Relaxed structures: Fm-3m Ar(111) on C2/c Ta2O5(100)

9 cells of Ar(111) on 4 of Ta2O5(100), with [1-10] along [001]; the film is strained by +1.7% and +0.4% in the plane and −0.8% along its normal. The learned potential PET-MAD placed the film on the substrate, for up to three pairs of terminations. DFT then relaxed up to 6 Å on each side of the interface, with the rest of the substrate held and the rest of the film rigid, and the same atoms of each slab alone.

The strained slab of Fm-3m Ar(111) alone (Ar63), relaxed in r2SCAN+rVV10:
63
Lattice="0 11.0218 0 -9.6756 -5.5109 0 0 0 32" pbc="T T F"
Ar -8.306 -4.255 6.888
Ar -5.096 -2.403 6.886
Ar -8.315 -0.572 6.891
Ar -1.879 -0.581 6.905
Ar -5.081 1.25 6.882
Ar -8.329 3.098 6.909
Ar -1.871 3.109 6.896
Ar -5.096 4.936 6.904
Ar -1.861 6.774 6.904
Ar -7.26 -2.396 9.944
Ar -0.796 1.276 9.946
Ar -4.027 3.114 9.95
Ar -0.785 4.956 9.944
Ar -0.799 8.628 9.947
Ar -4.029 -0.565 9.964
Ar -7.242 1.282 9.95
Ar -7.249 4.941 9.959
Ar -4.039 6.788 9.954
Ar -8.304 -4.237 13.014
Ar -5.078 -2.4 13.014
Ar -8.304 -0.563 13.014
Ar -1.853 -0.563 13.014
Ar -5.078 1.274 13.014
Ar -8.304 3.111 13.014
Ar -1.853 3.111 13.014
Ar -5.078 4.948 13.014
Ar -1.853 6.785 13.014
Ar -7.229 -2.4 15.979
Ar -4.003 -0.563 15.979
Ar -7.229 1.274 15.979
Ar -0.778 1.274 15.979
Ar -4.003 3.111 15.979
Ar -7.229 4.948 15.979
Ar -0.778 4.948 15.979
Ar -4.003 6.785 15.979
Ar -0.778 8.622 15.979
Ar -9.379 -2.4 18.945
Ar -6.153 -0.563 18.945
Ar -9.379 1.274 18.945
Ar -2.928 1.274 18.945
Ar -6.153 3.111 18.945
Ar -9.379 4.948 18.945
Ar -2.928 4.948 18.945
Ar -6.153 6.785 18.945
Ar -2.928 8.622 18.945
Ar -8.308 -4.237 22.055
Ar -5.083 -2.4 22.055
Ar -8.308 -0.563 22.055
Ar -1.858 -0.563 22.055
Ar -5.083 1.274 22.055
Ar -8.308 3.111 22.055
Ar -1.858 3.111 22.055
Ar -5.083 4.948 22.055
Ar -1.858 6.785 22.055
Ar -7.224 -2.397 25.118
Ar -3.999 -0.56 25.118
Ar -7.224 1.277 25.118
Ar -0.774 1.277 25.118
Ar -3.999 3.114 25.118
Ar -7.224 4.951 25.118
Ar -0.774 4.951 25.118
Ar -3.999 6.788 25.118
Ar -0.774 8.625 25.118
